Relaxed crystal structures

KEuS2 (R-3m), relaxed in PBE:
{"group": "R-3m", "cell": {"a": 4.182, "c": 21.952}, "sites": [["K", "3a", 0, 0, 0], ["Eu", "3b", 0, 0, 0.5], ["S", "6c", 0, 0, 0.2345]]}

KGdS2 (R-3m), relaxed in PBE:
{"group": "R-3m", "cell": {"a": 4.104, "c": 22.08}, "sites": [["K", "3a", 0, 0, 0], ["Gd", "3b", 0, 0, 0.5], ["S", "6c", 0, 0, 0.2343]]}

NaGdS2 (R-3m), relaxed in PBE:
{"group": "R-3m", "cell": {"a": 4.036, "c": 20.024}, "sites": [["Na", "3a", 0, 0, 0], ["Gd", "3b", 0, 0, 0.5], ["S", "6c", 0, 0, 0.2426]]}

LiGdS2 (R-3m), relaxed in PBE:
{"group": "R-3m", "cell": {"a": 3.961, "c": 18.534}, "sites": [["Li", "3a", 0, 0, 0], ["Gd", "3b", 0, 0, 0.5], ["S", "6c", 0, 0, 0.2506]]}

Eu2SeS (R-3m), relaxed in PBE:
{"group": "R-3m", "cell": {"a": 4.226, "c": 20.739}, "sites": [["S", "3a", 0, 0, 0], ["Se", "3b", 0, 0, 0.5], ["Eu", "6c", 0, 0, 0.2535]]}

Eu2TeS (R-3m), relaxed in PBE:
{"group": "R-3m", "cell": {"a": 4.359, "c": 21.632}, "sites": [["S", "3a", 0, 0, 0], ["Te", "3b", 0, 0, 0.5], ["Eu", "6c", 0, 0, 0.2591]]}

AgGdS2 (R-3m), relaxed in PBE:
{"group": "R-3m", "cell": {"a": 4.077, "c": 18.245}, "sites": [["Ag", "3a", 0, 0, 0], ["Gd", "3b", 0, 0, 0.5], ["S", "6c", 0, 0, 0.248]]}

EuMgS2 (R-3m), relaxed in PBE:
{"group": "R-3m", "cell": {"a": 3.939, "c": 19.286}, "sites": [["Mg", "3a", 0, 0, 0], ["Eu", "3b", 0, 0, 0.5], ["S", "6c", 0, 0, 0.2596]]}

Gd2SiS (R-3m), relaxed in PBE:
{"group": "R-3m", "cell": {"a": 4.065, "c": 20.171}, "sites": [["S", "3a", 0, 0, 0], ["Si", "3b", 0, 0, 0.5], ["Gd", "6c", 0, 0, 0.2497]]}

Mn2SeS (R-3m), relaxed in PBE:
{"group": "R-3m", "cell": {"a": 3.725, "c": 18.123}, "sites": [["S", "3a", 0, 0, 0], ["Se", "3b", 0, 0, 0.5], ["Mn", "6c", 0, 0, 0.2564]]}
